Relaxed surfaces of Pd3Cu13 (P4/mmm)

Miller indices refer to the conventional cell with roughly a = 3.6 Å, c = 14.6 Å. A slab's termination, or an adsorbate's site, needn't be the most stable one. Unless it was free, the lattice is the bulk crystal's, which may come from another functional.

A (114) slab (65 Cu and 15 Pd atoms), relaxed in r2SCAN:
80
Lattice="5.1713 0 0 0 17.843 0 0 0 22.8118" pbc="T T F"
Pd 0 0.021 7.212
Cu 1.28 6.561 7.221
Cu 3.891 6.561 7.221
Pd 0 8.829 7.157
Cu 2.586 8.869 7.208
Cu 1.317 11.073 7.209
Cu 3.854 11.073 7.209
Pd 2.586 13.344 7.163
Cu 0 13.377 7.21
Cu 1.266 15.586 7.228
Cu 3.905 15.586 7.228
Cu 2.586 0.052 7.258
Cu 1.309 2.253 7.3
Cu 3.862 2.253 7.3
Cu 0 4.404 7.278
Cu 2.586 4.408 7.29
Cu 0 2.922 9.336
Cu 2.586 2.915 9.34
Cu 1.287 5.092 9.299
Cu 3.884 5.092 9.299
Pd 2.586 7.346 9.292
Cu 0 7.359 9.288
Cu 1.287 9.594 9.285
Cu 3.884 9.594 9.285
Pd 0 11.847 9.288
Cu 2.586 11.85 9.285
Cu 1.301 14.092 9.287
Cu 3.871 14.092 9.287
Cu 0 16.355 9.306
Pd 2.586 16.351 9.314
Cu 1.284 0.755 9.351
Cu 3.887 0.755 9.351
Cu 0 1.428 11.406
Cu 2.586 1.428 11.406
Cu 1.292 3.595 11.379
Cu 3.879 3.595 11.379
Pd 0 5.851 11.411
Cu 2.586 5.854 11.4
Cu 1.293 8.102 11.409
Cu 3.878 8.102 11.409
Cu 0 10.349 11.406
Pd 2.586 10.349 11.406
Cu 1.293 12.596 11.403
Cu 3.878 12.596 11.403
Pd 0 14.847 11.401
Cu 2.586 14.844 11.411
Cu 1.292 17.103 11.433
Cu 3.879 17.103 11.433
Cu 1.284 2.1 13.461
Cu 3.887 2.1 13.461
Cu 0 4.343 13.505
Pd 2.586 4.347 13.498
Cu 1.301 6.607 13.525
Cu 3.871 6.607 13.525
Cu 2.586 8.848 13.527
Pd 0 8.851 13.524
Cu 1.287 11.104 13.527
Cu 3.884 11.104 13.527
Cu 0 13.339 13.523
Pd 2.586 13.352 13.52
Cu 1.287 15.607 13.513
Cu 3.884 15.607 13.513
Cu 0 17.776 13.476
Cu 2.586 17.783 13.471
Cu 1.309 0.603 15.512
Cu 3.862 0.603 15.512
Cu 0 16.295 15.533
Cu 2.586 16.29 15.522
Pd 0 2.834 15.6
Cu 2.586 2.803 15.554
Cu 1.266 5.112 15.584
Cu 3.905 5.112 15.584
Cu 0 7.322 15.602
Pd 2.586 7.354 15.649
Cu 1.317 9.626 15.603
Cu 3.854 9.626 15.603
Cu 2.586 11.829 15.604
Cu 1.28 14.137 15.59
Cu 3.891 14.137 15.59
Pd 0 11.87 15.655

A (113) slab (65 Cu and 15 Pd atoms), relaxed in r2SCAN with the first 30 atoms held:
80
Lattice="5.1713 0 0 2.5856 16.4795 0 0 0 25.3591" pbc="T T F"
Pd 2.586 8.348 10.775
Cu 5.171 8.351 10.777
Cu 1.293 6.113 11.048
Cu 3.878 6.113 11.048
Cu 2.586 3.98 11.375
Cu 5.171 3.98 11.375
Cu 1.293 1.847 11.703
Cu 3.878 1.847 11.703
Cu 2.586 16.088 11.974
Pd 5.171 16.091 11.975
Cu 3.878 13.85 12.245
Cu 6.464 13.85 12.245
Pd 2.586 11.611 12.516
Cu 5.171 11.611 12.516
Cu 3.878 9.373 12.787
Cu 6.464 9.373 12.787
Cu 2.586 7.134 13.058
Pd 5.171 7.131 13.056
Cu 1.293 4.896 13.329
Cu 3.878 4.896 13.329
Cu 2.586 2.763 13.657
Cu 5.171 2.763 13.657
Cu 1.293 0.63 13.984
Cu 3.878 0.63 13.984
Pd 2.586 14.874 14.257
Cu 5.171 14.871 14.255
Cu 3.878 12.633 14.526
Cu 6.464 12.633 14.526
Cu 2.586 10.394 14.797
Pd 5.171 10.394 14.797
Cu 1.27 4.216 7.286
Cu 3.902 4.216 7.286
Pd 2.586 2.023 7.411
Cu 5.171 2.046 7.451
Cu 3.906 16.268 7.731
Cu 6.437 16.268 7.731
Pd 2.586 14.049 7.951
Cu 5.171 14.085 7.993
Cu 3.854 11.809 8.269
Cu 6.489 11.809 8.269
Cu 2.586 9.628 8.529
Pd 5.171 9.586 8.489
Cu 1.287 7.351 8.781
Cu 3.885 7.351 8.781
Cu 2.586 5.241 9.097
Cu 5.171 5.248 9.1
Cu 1.301 3.063 9.441
Cu 3.87 3.063 9.441
Cu 2.586 0.823 9.698
Pd 5.171 0.824 9.701
Cu 3.873 15.061 9.967
Cu 6.47 15.061 9.967
Cu 2.586 12.834 10.235
Pd 5.171 12.829 10.241
Cu 3.884 10.586 10.509
Cu 6.459 10.586 10.509
Cu 1.298 8.168 15.064
Cu 3.873 8.168 15.064
Pd 2.586 5.93 15.33
Cu 5.171 5.926 15.337
Cu 1.284 3.703 15.602
Cu 3.887 3.703 15.602
Cu 2.586 1.553 15.892
Cu 5.171 1.551 15.894
Cu 3.874 15.831 16.267
Cu 6.469 15.831 16.267
Cu 2.586 13.582 16.524
Pd 5.171 13.618 16.56
Cu 3.853 11.406 16.77
Cu 6.489 11.406 16.77
Cu 5.171 9.138 17.046
Pd 2.586 9.173 17.085
Cu 1.268 6.961 17.303
Cu 3.904 6.961 17.303
Cu 2.586 4.699 17.58
Pd 5.171 4.733 17.625
Cu 1.311 2.534 17.835
Cu 3.861 2.534 17.835
Cu 2.586 0.43 18.044
Cu 5.171 0.453 18.047

A (001) slab (13 Cu and 3 Pd atoms), relaxed in r2SCAN with the first 8 atoms held:
16
Lattice="3.6567 0 0 0 3.6567 0 0 0 26.9725" pbc="T T F"
Cu 0 0 10.715
Cu 1.828 1.828 10.715
Cu 1.828 0 12.443
Cu 0 1.828 12.443
Pd 0 0 14.287
Cu 1.828 1.828 14.29
Cu 1.828 0 16.138
Cu 0 1.828 16.138
Pd 0 0 7.138
Cu 1.828 1.828 7.254
Cu 1.828 0 8.977
Cu 0 1.828 8.977
Pd 0 0 17.998
Cu 1.828 1.828 17.999
Cu 1.828 0 19.789
Cu 0 1.828 19.789
